Relaxed structures: C2/c Li3TaO4(001) on R3m GeTe(11-20)

3 cells of Li3TaO4(001) on 4 of GeTe(11-20), with [110] along [2-201]; the film is strained by +1.5% and −4.5% in the plane and +1.7% along its normal. The learned potential PET-MAD placed the film on the substrate, for up to three pairs of terminations. DFT then relaxed up to 6 Å on each side of the interface, with the rest of the substrate held and the rest of the film rigid, and the same atoms of each slab alone.

The strained slab of C2/c Li3TaO4(001) alone (90 Li, 120 O and 30 Ta atoms), relaxed in r2SCAN+rVV10:
240
Lattice="0.281 6.0019 0 -17.278 0 0 0 0 33.6" pbc="T T F"
O -12.215 1.371 6.629
O -6.452 1.382 6.612
O -0.694 1.367 6.629
Li -13.986 2.115 6.831
Li -8.232 2.1 6.803
Li -2.467 2.11 6.821
O -15.296 3.58 6.816
O -9.534 3.572 6.802
O -3.773 3.577 6.802
Li -16.819 5.68 7.003
Li -11.062 5.686 7
Li -5.302 5.696 6.981
Li -13.964 4.929 7.268
Li -8.207 4.918 7.271
Li -2.447 4.926 7.268
Ta -16.848 2.663 7.365
Ta -11.088 2.665 7.362
Ta -5.328 2.673 7.358
O -12.241 4.121 7.37
O -6.476 4.132 7.367
O -0.726 4.116 7.371
O -15.416 0.895 7.487
O -9.658 0.891 7.484
O -3.901 0.894 7.483
O -16.732 2.411 9.278
O -10.97 2.414 9.276
O -5.213 2.417 9.272
Ta -15.383 0.705 9.414
Ta -9.621 0.706 9.412
Ta -3.865 0.709 9.41
O -13.787 5.391 9.441
O -8.028 5.39 9.441
O -2.27 5.393 9.439
Li -12.307 4.167 9.453
Li -6.545 4.17 9.453
Li -0.792 4.166 9.452
O -13.941 2.249 9.602
O -8.181 2.248 9.603
O -2.423 2.251 9.601
Li -15.285 3.918 9.574
Li -9.529 3.92 9.582
Li -3.768 3.922 9.58
O -16.563 5.519 9.551
O -10.802 5.521 9.552
O -5.043 5.523 9.556
Li -12.527 0.797 9.672
Li -6.767 0.797 9.674
Li -1.01 0.796 9.672
O -15.34 1.027 11.433
O -9.581 1.027 11.433
O -3.822 1.029 11.432
Ta -13.88 2.562 11.548
Ta -8.121 2.562 11.549
Ta -2.362 2.562 11.548
O -12.457 3.8 11.532
O -6.698 3.8 11.533
O -0.939 3.8 11.531
Li -16.748 2.475 11.573
Li -10.988 2.475 11.575
Li -5.228 2.477 11.577
O -15.255 3.844 11.598
O -9.495 3.844 11.599
O -3.736 3.845 11.599
Li -16.694 5.205 11.569
Li -10.932 5.209 11.569
Li -5.172 5.21 11.57
O -12.568 0.928 11.703
O -6.808 0.928 11.703
O -1.049 0.928 11.703
Li -13.777 5.381 11.68
Li -8.018 5.381 11.681
Li -2.26 5.382 11.679
Li -15.367 0.898 13.537
Li -9.608 0.898 13.537
Li -3.849 0.898 13.537
O -13.873 2.301 13.542
O -8.114 2.301 13.542
O -2.354 2.301 13.542
O -16.655 5.413 13.611
O -10.896 5.413 13.611
O -5.137 5.413 13.611
Ta -12.321 0.886 13.693
Ta -6.562 0.886 13.693
Ta -0.802 0.886 13.693
O -16.839 2.296 13.722
O -11.08 2.296 13.722
O -5.321 2.296 13.722
Li -15.464 3.829 13.663
Li -9.705 3.829 13.663
Li -3.946 3.829 13.663
Li -12.283 3.897 13.728
Li -6.524 3.897 13.728
Li -0.765 3.897 13.728
O -13.654 5.468 13.771
O -7.895 5.468 13.771
O -2.135 5.468 13.771
O -12.626 0.792 15.651
O -6.867 0.792 15.651
O -1.108 0.792 15.651
Li -13.997 2.363 15.694
Li -8.238 2.363 15.694
Li -2.478 2.363 15.694
O -15.199 3.963 15.702
O -9.44 3.963 15.702
O -3.68 3.963 15.702
Ta -13.96 5.374 15.73
Ta -8.201 5.374 15.73
Ta -2.442 5.374 15.73
O -15.384 0.847 15.812
O -9.625 0.847 15.812
O -3.865 0.847 15.812
Li -16.575 2.43 15.761
Li -10.816 2.43 15.761
Li -5.057 2.43 15.761
O -12.407 3.96 15.882
O -6.647 3.96 15.882
O -0.888 3.96 15.882
Li -16.673 5.364 15.886
Li -10.914 5.364 15.886
Li -5.155 5.364 15.886
Li -12.537 0.881 17.732
Li -6.777 0.881 17.732
Li -1.018 0.881 17.732
O -13.703 5.33 17.723
O -7.944 5.33 17.723
O -2.185 5.33 17.723
Li -15.345 1.101 17.846
Li -9.585 1.101 17.846
Li -3.826 1.101 17.846
O -16.797 2.419 17.81
O -11.038 2.419 17.81
O -5.278 2.419 17.81
O -13.816 2.448 17.893
O -8.057 2.448 17.893
O -2.298 2.448 17.893
Ta -12.408 3.691 17.875
Ta -6.648 3.691 17.875
Ta -0.889 3.691 17.875
Li -15.285 3.785 17.913
Li -9.526 3.785 17.913
Li -3.767 3.785 17.913
O -16.703 5.264 17.963
O -10.943 5.264 17.963
O -5.184 5.264 17.963
O -12.315 4 19.831
O -6.556 4 19.831
O -0.797 4 19.831
O -15.485 0.813 19.901
O -9.726 0.813 19.901
O -3.966 0.813 19.901
Li -13.958 2.161 19.948
Li -8.199 2.161 19.948
Li -2.44 2.161 19.948
Li -13.735 5.479 19.883
Li -7.976 5.479 19.883
Li -2.217 5.479 19.883
Ta -16.615 5.573 19.917
Ta -10.856 5.573 19.917
Ta -5.097 5.573 19.917
O -12.507 0.842 19.98
O -6.748 0.842 19.98
O -0.988 0.842 19.98
Li -16.766 2.382 20.06
Li -11.006 2.382 20.06
Li -5.247 2.382 20.06
O -15.319 3.931 20.07
O -9.559 3.931 20.07
O -3.8 3.931 20.07
Li -12.334 3.886 21.932
Li -6.575 3.886 21.932
Li -0.816 3.886 21.932
O -16.606 5.321 21.911
O -10.847 5.321 21.911
O -5.088 5.321 21.911
Li -15.303 0.906 22.029
Li -9.544 0.906 22.029
Li -3.785 0.906 22.029
O -13.884 2.418 21.983
O -8.125 2.418 21.983
O -2.365 2.418 21.983
Li -12.67 0.859 22.062
Li -6.911 0.859 22.062
Li -1.151 0.859 22.062
Ta -15.063 3.878 22.055
Ta -9.304 3.878 22.055
Ta -3.545 3.878 22.055
O -13.813 5.29 22.097
O -8.053 5.29 22.097
O -2.294 5.29 22.097
O -16.641 2.48 22.175
O -10.882 2.48 22.175
O -5.123 2.48 22.175
Li -16.746 5.455 23.916
Li -10.987 5.455 23.916
Li -5.228 5.455 23.916
Li -13.91 2.298 24.042
Li -8.15 2.298 24.042
Li -2.391 2.298 24.042
O -15.313 3.796 24.007
O -9.554 3.796 24.007
O -3.794 3.796 24.007
O -12.427 1.042 24.092
O -6.667 1.042 24.092
O -0.908 1.042 24.092
Ta -16.941 2.457 24.217
Ta -11.181 2.457 24.217
Ta -5.422 2.457 24.217
O -12.322 3.922 24.204
O -6.563 3.922 24.204
O -0.804 3.922 24.204
Li -13.597 5.349 24.156
Li -7.838 5.349 24.156
Li -2.078 5.349 24.156
O -15.395 0.911 24.339
O -9.636 0.911 24.339
O -3.876 0.911 24.339
O -16.684 2.467 26.133
O -10.925 2.467 26.133
O -5.165 2.467 26.133
O -13.85 5.168 26.247
O -8.091 5.168 26.247
O -2.332 5.168 26.247
Ta -15.278 0.62 26.256
Ta -9.519 0.62 26.256
Ta -3.76 0.62 26.256
Li -12.097 4.404 26.309
Li -6.338 4.404 26.309
Li -0.579 4.404 26.309
Li -15.03 3.6 26.583
Li -9.27 3.6 26.583
Li -3.511 3.6 26.583
Li -12.372 1.223 26.811
Li -6.613 1.223 26.811
Li -0.853 1.223 26.811
O -16.562 5.774 26.852
O -10.802 5.774 26.852
O -5.043 5.774 26.852
O -14.149 1.921 26.981
O -8.39 1.921 26.981
O -2.63 1.921 26.981
